Relaxed structures from a DFT study of these cases:
- tris(dimethylamino)(methyl)silane adsorbed on amorphous SiO2 with 4.1 OH per nm²
- the reaction SiMe(NMe2)3 → SiC7H21N3(H)* (in which the surface's O-H bond parts, with what it took from the surface in brackets; SiMe(NMe2)3 = tris(dimethylamino)(methyl)silane) on amorphous SiO2 with 4.1 OH per nm²
- the reaction O-H* + SiMe(NMe2)3 → O-SiMe(NMe2)2* + HNMe2 (SiMe(NMe2)3 = tris(dimethylamino)(methyl)silane) on amorphous SiO2 with 4.1 OH per nm²

They can include metastable forms and reference structures, such as a clean host or a free molecule. Learned potentials proposed many of the starting structures, and made any amorphous part.

A slab (C7H33N3O60Si30), relaxed in r2SCAN+rVV10 with the first 34 atoms held:
133
Lattice="12.0481 0 0 -0.1842 12.0409 0 0 0 32.5" pbc="T T F"
H 6.495 8.504 6
H 1.397 2.37 6.221
H 5.891 4.253 6.189
H 11.44 11.547 6.236
O 0.269 11.59 6.618
O 0.771 2.226 6.933
O 8.161 3.645 7.092
H 10.634 4.226 7.212
Si 6.606 3.958 7.436
Si 6.571 8.685 7.449
Si 0.771 0.764 7.654
O 7.192 10.182 7.744
H 2.94 4.14 7.884
Si 9.444 3.98 8.027
O 5.941 2.668 8.148
O 7.549 7.546 8.092
O 5.076 8.57 8.086
O 2.237 0.405 8.21
O 6.488 5.182 8.481
O 9.145 0.083 8.704
O 11.695 0.874 8.784
O 9.067 5.368 8.81
O 3.884 10.753 8.875
O 9.703 2.679 8.951
Si 7.654 6.183 8.968
Si 7.948 10.878 9
Si 3.326 0.06 9.346
Si 10.2 1.178 9.301
Si 4.285 9.267 9.312
O 8.806 9.659 9.647
O 2.968 8.441 9.835
O 6.863 11.426 10.101
O 5.329 9.28 10.562
O 2.308 11.819 10.685
Si 3.011 4.286 9.326
O 2.997 5.882 9.458
O 4.47 1.165 9.662
Si 5.365 2.516 9.667
O 4.381 3.747 9.989
O 1.804 3.559 10.132
O 7.322 6.416 10.536
Si 2.847 7.017 10.563
O 6.534 2.632 10.797
O 10.352 1.095 10.905
Si 9.191 9.478 11.221
O 1.397 6.798 11.26
O 11.729 3.268 11.548
O 10.668 10.012 11.535
Si 1.295 3.299 11.649
O 4.134 7.019 11.565
O 9.001 7.96 11.71
Si 7.101 11.493 11.707
O 9.043 3.178 11.792
Si 10.452 2.356 11.929
Si 4.965 8.388 11.904
O 7.959 0.866 12.024
Si 7.604 2.438 12.003
Si 7.662 7.078 11.964
Si 2.009 0.27 12.141
O 8.163 10.357 12.106
O 1.946 1.908 12.224
O 0.342 11.769 12.402
O 6.407 7.985 12.49
O 1.705 4.577 12.597
Si 1.176 6.122 12.722
O 5.859 11.336 12.734
O 3.976 9.238 12.852
Si 11.403 10.585 12.856
O 7.949 6.044 13.166
O 11.724 6.128 13.339
O 2.781 11.607 13.252
O 10.736 1.836 13.423
O 0.184 9.312 13.422
O 7.088 2.765 13.501
O 1.967 7.18 13.688
Si 3.374 10.258 13.949
O 10.367 11.258 13.924
Si 1.162 8.435 14.375
Si 5.941 11.294 14.386
Si 10.286 0.736 14.527
H 8.022 10.487 14.59
Si 8.277 6.448 14.72
O 9.74 7.172 14.728
O 8.701 0.955 14.768
H 2.138 1.735 14.876
Si 7.35 1.869 14.858
Si 11.22 6.547 14.851
O 2.28 9.487 14.878
O 7.124 10.292 14.884
O 4.565 10.672 14.941
O 6.182 0.751 14.961
H 1.77 4.132 14.95
H 7.055 8.312 15.133
H 3.447 3.816 15.356
O 7.152 7.381 15.382
O 0.191 7.691 15.449
H 1.663 0.161 15.528
O 8.407 5.093 15.618
C 2.514 4.23 15.743
C 2.135 1.117 15.772
H 9.341 4.91 15.847
O 11.114 5.244 15.791
O 11.038 0.921 15.92
H 2.679 5.296 15.919
H 7.577 3.716 16.036
H 3.176 0.91 16.058
H 11.89 1.396 16.142
O 7.258 2.796 16.157
H 11.78 4.863 16.462
N 1.361 1.764 16.842
H 4.72 3.435 17.195
Si 1.888 3.394 17.267
H 0.563 11.985 17.703
H 11.096 2.684 17.802
N 0.453 4.259 17.807
C 1.278 0.853 17.995
H 1.579 6.029 18.052
C 4.489 3.287 18.248
H 10.458 4.258 18.28
H 11.89 6.202 18.338
H 2.273 0.575 18.362
C 11.321 3.591 18.361
H 4.852 2.289 18.528
N 3.065 3.438 18.508
C 0.703 5.541 18.479
H 0.726 1.316 18.813
H 5.065 4.023 18.821
H 11.445 3.339 19.422
H 0.869 5.417 19.555
C 2.739 3.257 19.908
H 1.664 3.341 20.073
H 3.057 2.273 20.279
H 3.234 4.018 20.525

A slab (C7H33N3O60Si30), relaxed in r2SCAN+rVV10 with the first 34 atoms held:
133
Lattice="12.0481 0 0 -0.1842 12.0409 0 0 0 32.5" pbc="T T F"
H 6.495 8.504 6
H 1.397 2.37 6.221
H 5.891 4.253 6.189
H 11.44 11.547 6.236
O 0.269 11.59 6.618
O 0.771 2.226 6.933
O 8.161 3.645 7.092
H 10.634 4.226 7.212
Si 6.606 3.958 7.436
Si 6.571 8.685 7.449
Si 0.771 0.764 7.654
O 7.192 10.182 7.744
H 2.94 4.14 7.884
Si 9.444 3.98 8.027
O 5.941 2.668 8.148
O 7.549 7.546 8.092
O 5.076 8.57 8.086
O 2.237 0.405 8.21
O 6.488 5.182 8.481
O 9.145 0.083 8.704
O 11.695 0.874 8.784
O 9.067 5.368 8.81
O 3.884 10.753 8.875
O 9.703 2.679 8.951
Si 7.654 6.183 8.968
Si 7.948 10.878 9
Si 3.326 0.06 9.346
Si 10.2 1.178 9.301
Si 4.285 9.267 9.312
O 8.806 9.659 9.647
O 2.968 8.441 9.835
O 6.863 11.426 10.101
O 5.329 9.28 10.562
O 2.308 11.819 10.685
Si 3.011 4.293 9.326
O 3.018 5.889 9.458
O 4.473 1.161 9.66
Si 5.363 2.514 9.667
O 4.375 3.74 9.992
O 1.791 3.589 10.131
O 7.321 6.418 10.537
Si 2.849 7.019 10.567
O 6.53 2.627 10.802
O 10.346 1.094 10.903
Si 9.194 9.473 11.217
O 1.398 6.794 11.255
O 10.679 9.997 11.501
Si 1.291 3.311 11.649
O 11.724 3.269 11.554
O 4.13 7.029 11.577
O 8.996 7.96 11.718
Si 7.104 11.492 11.705
O 9.04 3.179 11.786
Si 10.447 2.356 11.923
Si 4.96 8.399 11.911
O 7.958 0.865 12.038
Si 7.603 2.438 12.005
Si 7.656 7.076 11.969
Si 2.007 0.285 12.138
O 8.175 10.362 12.105
O 1.954 1.92 12.197
O 0.33 11.79 12.371
O 6.403 7.986 12.498
O 1.694 4.583 12.605
Si 1.172 6.131 12.723
O 5.863 11.328 12.731
Si 11.426 10.577 12.811
O 3.974 9.262 12.85
O 7.946 6.036 13.166
O 11.717 6.15 13.33
O 2.762 11.628 13.269
O 10.717 1.817 13.414
O 0.233 9.323 13.363
O 7.1 2.768 13.508
O 1.968 7.184 13.685
O 10.363 11.221 13.877
Si 3.367 10.279 13.955
H 3.585 4.499 14.19
Si 1.175 8.452 14.359
Si 5.946 11.284 14.383
Si 10.278 0.681 14.478
H 4.314 6.075 14.505
H 8.005 10.404 14.513
Si 8.29 6.416 14.723
O 9.739 7.158 14.74
O 8.725 0.971 14.804
H 2.793 2.396 14.824
H 1.271 3.279 14.786
Si 7.356 1.869 14.864
H 5.198 4.598 14.924
C 4.198 5.057 14.894
Si 11.235 6.566 14.853
O 2.288 9.494 14.882
O 7.121 10.27 14.874
O 4.564 10.686 14.942
O 6.204 0.741 14.954
H 7.036 8.25 15.161
C 1.968 2.755 15.442
O 7.152 7.32 15.406
O 0.173 7.749 15.423
O 8.46 5.05 15.599
O 11.169 0.758 15.827
H 1.453 1.878 15.84
O 11.223 5.28 15.824
H 9.387 4.909 15.877
H 7.603 3.704 16.051
O 7.275 2.787 16.169
N 3.586 5.087 16.213
H 10.968 1.468 16.44
H 0.012 5.005 16.374
H 3.87 1.394 16.72
Si 2.546 3.86 16.817
H 4.518 6.875 16.834
C 4.418 5.83 17.149
H 5.432 5.41 17.207
N 1.105 4.658 17.506
H 1.818 6.633 17.452
C 4.077 1.762 17.725
H 5.138 2.044 17.762
H 0.231 2.785 17.912
N 3.198 2.871 18.068
C 1.199 6.002 18.087
H 0.202 6.449 18.142
H 3.991 5.818 18.153
C 0.251 3.793 18.328
H 3.922 0.929 18.422
H 11.279 4.191 18.351
H 1.618 5.991 19.101
C 3.443 3.351 19.411
H 0.608 3.713 19.36
H 4.487 3.665 19.558
H 2.805 4.204 19.645
H 3.232 2.565 20.148

A slab (C7H33N3O60Si30), relaxed in r2SCAN+rVV10 with the first 34 atoms held:
133
Lattice="12.0481 0 0 -0.1842 12.0409 0 0 0 32.5" pbc="T T F"
H 6.495 8.504 6
H 1.397 2.37 6.221
H 5.891 4.253 6.189
H 11.44 11.547 6.236
O 0.269 11.59 6.618
O 0.771 2.226 6.933
O 8.161 3.645 7.092
H 10.634 4.226 7.212
Si 6.606 3.958 7.436
Si 6.571 8.685 7.449
Si 0.771 0.764 7.654
O 7.192 10.182 7.744
H 2.94 4.14 7.884
Si 9.444 3.98 8.027
O 5.941 2.668 8.148
O 7.549 7.546 8.092
O 5.076 8.57 8.086
O 2.237 0.405 8.21
O 6.488 5.182 8.481
O 9.145 0.083 8.704
O 11.695 0.874 8.784
O 9.067 5.368 8.81
O 3.884 10.753 8.875
O 9.703 2.679 8.951
Si 7.654 6.183 8.968
Si 7.948 10.878 9
Si 3.326 0.06 9.346
Si 10.2 1.178 9.301
Si 4.285 9.267 9.312
O 8.806 9.659 9.647
O 2.968 8.441 9.835
O 6.863 11.426 10.101
O 5.329 9.28 10.562
O 2.308 11.819 10.685
Si 3.012 4.293 9.326
O 3.02 5.889 9.457
O 4.474 1.161 9.66
Si 5.364 2.514 9.669
O 4.376 3.74 9.992
O 1.791 3.59 10.129
O 7.319 6.42 10.536
Si 2.85 7.019 10.566
O 6.53 2.626 10.805
O 10.348 1.097 10.904
Si 9.192 9.47 11.216
O 1.398 6.798 11.252
O 10.678 9.996 11.495
Si 1.29 3.313 11.647
O 11.722 3.275 11.552
O 4.13 7.029 11.578
O 8.995 7.959 11.718
Si 7.104 11.492 11.705
O 9.04 3.178 11.792
Si 10.45 2.359 11.925
Si 4.961 8.399 11.911
O 7.964 0.862 12.032
Si 7.604 2.435 12.009
Si 7.655 7.073 11.97
Si 2.004 0.286 12.137
O 8.171 10.358 12.105
O 1.95 1.92 12.191
O 0.326 11.792 12.371
O 6.402 7.984 12.5
O 1.694 4.587 12.601
Si 1.17 6.134 12.719
O 5.862 11.332 12.73
O 3.973 9.262 12.85
Si 11.423 10.576 12.805
O 7.946 6.029 13.162
O 11.715 6.163 13.32
O 2.757 11.628 13.268
O 10.729 1.822 13.417
O 0.234 9.327 13.358
O 7.102 2.755 13.514
O 1.968 7.185 13.684
O 10.352 11.213 13.872
Si 3.365 10.28 13.953
H 3.581 4.523 14.214
Si 1.174 8.451 14.355
H 7.979 10.35 14.426
Si 5.946 11.279 14.382
Si 10.284 0.687 14.468
H 4.308 6.091 14.57
H 1.3 3.3 14.738
Si 8.296 6.394 14.721
O 9.733 7.16 14.735
O 8.727 0.948 14.792
H 2.807 2.391 14.807
Si 11.231 6.569 14.847
Si 7.364 1.857 14.87
C 4.188 5.065 14.936
O 2.283 9.496 14.88
O 7.122 10.257 14.858
O 4.561 10.686 14.942
O 6.21 0.73 14.964
H 5.187 4.604 14.962
H 7.017 8.206 15.166
C 1.968 2.752 15.404
O 7.15 7.281 15.417
O 0.166 7.758 15.418
O 8.484 5.022 15.58
O 11.2 0.881 15.793
H 1.417 1.886 15.773
H 9.415 4.878 15.847
O 11.222 5.283 15.808
H 7.625 3.683 16.063
O 7.277 2.772 16.175
N 3.564 5.067 16.25
H 11.193 0.179 16.445
H 0.008 4.986 16.366
H 3.885 1.391 16.685
Si 2.513 3.826 16.812
H 4.489 6.841 16.916
C 4.385 5.79 17.21
H 5.398 5.368 17.274
N 1.055 4.605 17.486
H 1.79 6.572 17.546
C 4.07 1.744 17.7
H 0.032 2.774 17.681
H 5.122 2.057 17.754
N 3.152 2.817 18.055
C 1.147 5.918 18.133
C 0.164 3.705 18.233
H 3.945 5.76 18.208
H 0.152 6.371 18.182
H 11.23 4.176 18.344
H 3.934 0.892 18.378
H 0.547 3.468 19.231
H 1.537 5.857 19.157
C 3.352 3.26 19.418
H 4.382 3.603 19.601
H 2.68 4.082 19.666
H 3.152 2.443 20.123

A slab (C7H33N3O60Si30), relaxed in r2SCAN+rVV10 with the first 34 atoms held:
133
Lattice="12.0481 0 0 -0.1842 12.0409 0 0 0 32.5" pbc="T T F"
H 6.495 8.504 6
H 1.397 2.37 6.221
H 5.891 4.253 6.189
H 11.44 11.547 6.236
O 0.269 11.59 6.618
O 0.771 2.226 6.933
O 8.161 3.645 7.092
H 10.634 4.226 7.212
Si 6.606 3.958 7.436
Si 6.571 8.685 7.449
Si 0.771 0.764 7.654
O 7.192 10.182 7.744
H 2.94 4.14 7.884
Si 9.444 3.98 8.027
O 5.941 2.668 8.148
O 7.549 7.546 8.092
O 5.076 8.57 8.086
O 2.237 0.405 8.21
O 6.488 5.182 8.481
O 9.145 0.083 8.704
O 11.695 0.874 8.784
O 9.067 5.368 8.81
O 3.884 10.753 8.875
O 9.703 2.679 8.951
Si 7.654 6.183 8.968
Si 7.948 10.878 9
Si 3.326 0.06 9.346
Si 10.2 1.178 9.301
Si 4.285 9.267 9.312
O 8.806 9.659 9.647
O 2.968 8.441 9.835
O 6.863 11.426 10.101
O 5.329 9.28 10.562
O 2.308 11.819 10.685
Si 3.01 4.289 9.328
O 3.006 5.884 9.466
O 4.474 1.162 9.663
Si 5.366 2.515 9.67
O 4.379 3.742 9.992
O 1.796 3.568 10.132
O 7.325 6.418 10.538
Si 2.842 7.02 10.571
O 6.534 2.63 10.808
O 10.362 1.103 10.903
Si 9.199 9.469 11.21
O 1.392 6.795 11.266
O 10.691 9.993 11.465
O 11.737 3.283 11.584
O 4.127 7.029 11.578
Si 1.307 3.315 11.658
O 9.002 7.96 11.718
Si 7.111 11.492 11.704
O 9.05 3.178 11.8
Si 10.461 2.36 11.931
Si 4.964 8.396 11.909
O 7.975 0.863 12.019
Si 7.611 2.433 12.009
Si 7.663 7.073 11.971
Si 2.015 0.287 12.14
O 8.18 10.358 12.102
O 1.953 1.92 12.22
O 0.344 11.777 12.384
O 6.405 7.979 12.498
O 1.746 4.589 12.593
Si 1.2 6.126 12.741
O 5.876 11.337 12.738
O 3.982 9.266 12.85
Si 11.432 10.556 12.783
O 7.966 6.036 13.166
O 0.228 9.297 13.332
O 2.789 11.646 13.261
O 10.732 1.798 13.417
O 11.764 6.108 13.392
O 7.112 2.741 13.519
O 1.992 7.207 13.674
O 10.342 11.177 13.837
Si 3.379 10.292 13.946
H 4.467 4.971 14.312
Si 1.186 8.462 14.345
Si 10.282 0.642 14.447
H 7.985 10.34 14.414
Si 5.957 11.276 14.39
Si 8.327 6.406 14.722
O 9.768 7.165 14.739
O 8.729 0.907 14.774
H 1.995 3.685 14.796
Si 7.383 1.839 14.871
Si 11.262 6.575 14.896
O 2.271 9.536 14.861
O 7.133 10.251 14.859
O 4.573 10.678 14.945
O 6.218 0.725 14.981
H 0.351 3.05 14.957
H 4.056 7.222 15.126
H 7.05 8.227 15.161
H 4.148 3.599 15.384
C 4.41 4.658 15.362
O 7.188 7.304 15.415
O 0.2 7.777 15.431
C 1.322 3.138 15.451
H 1.706 2.121 15.593
O 8.504 5.033 15.583
O 11.208 0.809 15.766
H 5.414 4.757 15.797
H 9.423 4.918 15.901
O 11.216 5.347 15.929
H 7.674 3.668 16.056
N 3.43 5.466 16.081
C 3.858 6.857 16.139
O 7.342 2.753 16.179
H 0.03 4.862 16.26
H 11.167 0.128 16.439
H 3.085 7.487 16.576
N 1.175 3.863 16.717
H 4.784 6.985 16.715
H 3.009 1.915 17.235
H 11.437 2.907 17.29
Si 2.555 4.753 17.385
H 4.742 2.193 17.453
C 0.386 3.098 17.692
H 0.848 2.132 17.924
C 3.759 2.283 17.935
H 1.183 6.738 17.869
N 3.468 3.648 18.339
C 1.857 6.107 18.453
H 0.288 3.663 18.619
H 5.492 4.164 18.745
H 3.756 1.617 18.807
H 2.633 6.752 18.868
C 4.501 4.167 19.221
H 1.292 5.694 19.29
H 4.273 5.189 19.526
H 4.569 3.556 20.129

A slab (C7H33N3O60Si30), relaxed in r2SCAN+rVV10 with the first 34 atoms held:
133
Lattice="12.0481 0 0 -0.1842 12.0409 0 0 0 32.5" pbc="T T F"
H 6.495 8.504 6
H 1.397 2.37 6.221
H 5.891 4.253 6.189
H 11.44 11.547 6.236
O 0.269 11.59 6.618
O 0.771 2.226 6.933
O 8.161 3.645 7.092
H 10.634 4.226 7.212
Si 6.606 3.958 7.436
Si 6.571 8.685 7.449
Si 0.771 0.764 7.654
O 7.192 10.182 7.744
H 2.94 4.14 7.884
Si 9.444 3.98 8.027
O 5.941 2.668 8.148
O 7.549 7.546 8.092
O 5.076 8.57 8.086
O 2.237 0.405 8.21
O 6.488 5.182 8.481
O 9.145 0.083 8.704
O 11.695 0.874 8.784
O 9.067 5.368 8.81
O 3.884 10.753 8.875
O 9.703 2.679 8.951
Si 7.654 6.183 8.968
Si 7.948 10.878 9
Si 3.326 0.06 9.346
Si 10.2 1.178 9.301
Si 4.285 9.267 9.312
O 8.806 9.659 9.647
O 2.968 8.441 9.835
O 6.863 11.426 10.101
O 5.329 9.28 10.562
O 2.308 11.819 10.685
Si 3.01 4.297 9.33
O 3.004 5.892 9.473
O 4.472 1.165 9.662
Si 5.365 2.517 9.672
O 4.378 3.746 9.989
O 1.795 3.597 10.148
O 7.313 6.415 10.535
Si 2.845 7.025 10.581
O 6.519 2.634 10.824
O 10.353 1.089 10.9
Si 9.196 9.467 11.214
O 1.402 6.805 11.292
O 10.691 9.969 11.487
O 11.717 3.275 11.55
O 4.126 7.038 11.589
Si 1.283 3.313 11.66
O 8.993 7.954 11.708
Si 7.114 11.492 11.707
O 9.047 3.18 11.776
Si 10.45 2.35 11.919
Si 4.957 8.409 11.915
O 7.977 0.865 12.011
Si 7.616 2.433 12.009
Si 7.645 7.083 11.962
Si 2.006 0.285 12.135
O 8.186 10.363 12.103
O 1.935 1.917 12.201
O 0.333 11.777 12.342
O 6.404 8.005 12.488
O 1.666 4.576 12.638
O 5.88 11.352 12.748
Si 1.163 6.127 12.751
Si 11.459 10.545 12.783
O 3.976 9.276 12.856
O 7.916 6.056 13.174
O 0.292 9.295 13.306
O 2.754 11.633 13.272
O 10.724 1.797 13.404
O 11.699 6.166 13.353
O 7.167 2.736 13.537
O 1.97 7.149 13.741
H 5.446 4.483 13.882
O 10.426 11.174 13.879
H 4.32 2.358 13.99
Si 3.371 10.293 13.962
H 3.904 5.309 14.137
H 2.733 2.993 14.44
Si 1.191 8.454 14.364
Si 5.958 11.303 14.401
Si 10.336 0.638 14.463
H 8.025 10.484 14.65
C 4.763 4.853 14.653
Si 8.215 6.513 14.72
O 9.68 7.238 14.71
O 8.767 0.84 14.769
C 3.712 2.69 14.84
Si 11.168 6.652 14.834
Si 7.461 1.827 14.878
O 2.298 9.496 14.89
O 7.117 10.265 14.887
O 4.567 10.714 14.945
O 6.266 0.744 15
H 7.043 8.423 15.11
H 5.271 5.642 15.21
O 7.097 7.48 15.339
O 0.139 7.795 15.414
H 3.563 1.831 15.497
N 4.382 3.769 15.551
O 8.308 5.191 15.662
O 11.251 0.753 15.791
H 1.846 5.373 15.903
O 11.061 5.391 15.86
H 9.21 5.018 15.982
H 7.587 3.695 16.057
O 7.589 2.726 16.189
H 11.884 5.051 16.24
H 11.043 1.443 16.424
H 1.34 3.786 16.542
H 4.792 7.464 16.721
C 1.884 4.708 16.773
H 3.092 7.047 16.995
H 5.351 1.934 17.131
Si 3.688 4.241 17.067
C 4.092 6.994 17.426
H 1.421 5.214 17.624
N 4.456 5.623 17.722
H 6.555 5.919 17.657
H 4.259 0.833 17.995
C 4.74 1.82 18.022
N 3.752 2.876 18.094
C 5.777 5.506 18.312
H 4.091 7.6 18.342
H 6.014 4.457 18.503
H 5.409 1.837 18.895
C 2.96 2.827 19.304
H 2.235 3.642 19.33
H 5.825 6.044 19.268
H 2.408 1.88 19.375
H 3.586 2.913 20.204

A slab (H12O60Si29), relaxed in r2SCAN+rVV10 with the first 34 atoms held:
101
Lattice="12.0481 0 0 -0.1842 12.0409 0 0 0 32.5" pbc="T T F"
H 6.495 8.504 6
H 1.397 2.37 6.221
H 5.891 4.253 6.189
H 11.44 11.547 6.236
O 0.269 11.59 6.618
O 0.771 2.226 6.933
O 8.161 3.645 7.092
H 10.634 4.226 7.212
Si 6.606 3.958 7.436
Si 6.571 8.685 7.449
Si 0.771 0.764 7.654
O 7.192 10.182 7.744
H 2.94 4.14 7.884
Si 9.444 3.98 8.027
O 5.941 2.668 8.148
O 7.549 7.546 8.092
O 5.076 8.57 8.086
O 2.237 0.405 8.21
O 6.488 5.182 8.481
O 9.145 0.083 8.704
O 11.695 0.874 8.784
O 9.067 5.368 8.81
O 3.884 10.753 8.875
O 9.703 2.679 8.951
Si 7.654 6.183 8.968
Si 7.948 10.878 9
Si 3.326 0.06 9.346
Si 10.2 1.178 9.301
Si 4.285 9.267 9.312
O 8.806 9.659 9.647
O 2.968 8.441 9.835
O 6.863 11.426 10.101
O 5.329 9.28 10.562
O 2.308 11.819 10.685
Si 3.017 4.295 9.329
O 3.016 5.892 9.454
O 4.471 1.165 9.66
Si 5.367 2.515 9.67
O 4.386 3.748 9.988
O 1.809 3.596 10.157
O 7.322 6.419 10.536
Si 2.854 7.018 10.568
O 6.529 2.623 10.811
O 10.352 1.096 10.902
Si 9.196 9.473 11.216
O 1.41 6.78 11.273
O 11.729 3.279 11.547
O 10.681 9.996 11.504
O 4.137 7.026 11.574
Si 1.297 3.309 11.669
O 9 7.96 11.715
Si 7.106 11.492 11.704
O 9.042 3.182 11.775
Si 10.452 2.365 11.912
Si 4.961 8.4 11.91
O 7.967 0.862 12.032
Si 7.609 2.435 12.011
Si 7.655 7.082 11.966
Si 2.011 0.279 12.142
O 8.178 10.362 12.104
O 1.946 1.913 12.217
O 0.336 11.779 12.374
O 6.407 7.997 12.489
O 1.69 4.568 12.65
Si 1.18 6.118 12.74
O 5.863 11.325 12.725
O 3.964 9.255 12.846
Si 11.428 10.571 12.815
O 7.94 6.05 13.169
O 11.715 6.138 13.343
O 2.766 11.62 13.268
O 10.726 1.832 13.403
O 0.229 9.307 13.362
O 7.134 2.755 13.524
O 1.966 7.168 13.712
O 10.375 11.219 13.891
Si 3.371 10.274 13.956
Si 1.175 8.448 14.366
Si 5.954 11.275 14.377
Si 10.309 0.701 14.471
H 8.011 10.401 14.469
Si 8.236 6.459 14.729
O 8.75 0.932 14.805
Si 11.196 6.6 14.833
O 9.705 7.18 14.756
Si 7.389 1.847 14.876
O 2.282 9.495 14.882
O 7.137 10.258 14.851
O 4.575 10.671 14.936
O 6.231 0.724 14.952
H 7.03 8.341 15.132
O 7.112 7.403 15.365
O 0.154 7.748 15.421
O 8.342 5.107 15.628
O 11.264 0.967 15.75
O 11.11 5.309 15.829
H 11.84 4.692 15.908
H 9.247 4.925 15.931
H 7.537 3.695 16.07
O 7.32 2.75 16.187
H 11.228 0.375 16.502

A slab (C5H26N2O60Si30), relaxed in r2SCAN+rVV10 with the first 34 atoms held:
123
Lattice="12.0481 0 0 -0.1842 12.0409 0 0 0 32.5" pbc="T T F"
H 6.495 8.504 6
H 1.397 2.37 6.221
H 5.891 4.253 6.189
H 11.44 11.547 6.236
O 0.269 11.59 6.618
O 0.771 2.226 6.933
O 8.161 3.645 7.092
H 10.634 4.226 7.212
Si 6.606 3.958 7.436
Si 6.571 8.685 7.449
Si 0.771 0.764 7.654
O 7.192 10.182 7.744
H 2.94 4.14 7.884
Si 9.444 3.98 8.027
O 5.941 2.668 8.148
O 7.549 7.546 8.092
O 5.076 8.57 8.086
O 2.237 0.405 8.21
O 6.488 5.182 8.481
O 9.145 0.083 8.704
O 11.695 0.874 8.784
O 9.067 5.368 8.81
O 3.884 10.753 8.875
O 9.703 2.679 8.951
Si 7.654 6.183 8.968
Si 7.948 10.878 9
Si 3.326 0.06 9.346
Si 10.2 1.178 9.301
Si 4.285 9.267 9.312
O 8.806 9.659 9.647
O 2.968 8.441 9.835
O 6.863 11.426 10.101
O 5.329 9.28 10.562
O 2.308 11.819 10.685
Si 3.021 4.299 9.328
O 3.029 5.895 9.454
O 4.471 1.163 9.659
Si 5.363 2.513 9.666
O 4.387 3.746 9.991
O 1.81 3.599 10.149
O 7.312 6.427 10.53
Si 2.851 7.019 10.57
O 6.527 2.605 10.806
O 10.338 1.095 10.904
Si 9.196 9.469 11.216
O 1.404 6.778 11.261
O 11.726 3.285 11.522
O 10.672 10.008 11.517
O 4.133 7.03 11.579
Si 1.294 3.321 11.662
O 8.997 7.957 11.714
Si 7.102 11.483 11.702
O 9.033 3.179 11.755
Si 10.451 2.377 11.901
Si 4.961 8.401 11.914
Si 7.607 2.434 12.003
Si 7.655 7.074 11.964
Si 1.999 0.285 12.138
O 7.944 0.854 12.085
O 8.173 10.355 12.104
O 1.939 1.919 12.206
O 0.319 11.8 12.375
O 6.405 7.985 12.501
O 1.688 4.579 12.638
Si 1.166 6.13 12.738
O 5.848 11.278 12.701
Si 11.401 10.603 12.832
O 3.972 9.256 12.858
O 7.944 6.008 13.133
O 11.709 6.157 13.336
O 2.753 11.623 13.265
O 10.719 1.864 13.397
O 0.198 9.353 13.405
O 7.13 2.789 13.513
O 1.953 7.204 13.688
H 4.03 2.757 13.874
O 10.324 11.276 13.875
Si 3.357 10.276 13.957
H 4.469 5.184 14.232
Si 5.959 11.228 14.347
Si 1.15 8.461 14.376
H 7.98 10.263 14.397
Si 10.33 0.747 14.494
Si 8.29 6.319 14.705
O 9.705 7.124 14.743
O 7.123 10.203 14.837
O 6.296 0.687 14.88
O 8.818 1.131 14.944
Si 7.376 1.875 14.852
C 3.72 2.715 14.928
Si 11.214 6.56 14.862
O 2.277 9.498 14.886
O 4.563 10.695 14.937
H 2.641 2.919 14.956
H 6.994 8.104 15.205
H 3.894 1.705 15.295
C 4.195 5.049 15.289
H 3.13 5.296 15.385
O 7.124 7.171 15.425
O 0.149 7.744 15.427
O 8.586 4.951 15.509
N 4.443 3.687 15.729
O 11.342 0.791 15.752
H 7.929 4.271 15.756
O 11.304 5.284 15.847
H 4.766 5.766 15.876
H 10.432 4.878 15.978
O 7.113 2.831 16.128
H 11.424 1.608 16.247
Si 5.635 3.25 16.86
H 6.482 5.549 17.375
H 3.362 0.686 17.665
N 5.131 1.832 17.658
H 3.124 2.441 17.698
H 5.536 11.851 17.707
H 7.043 0.979 17.837
C 6.088 4.694 17.927
C 6.011 0.783 18.127
C 3.754 1.63 18.066
H 5.219 5.035 18.495
H 6.85 4.383 18.645
H 5.979 0.694 19.221
H 3.66 1.591 19.159
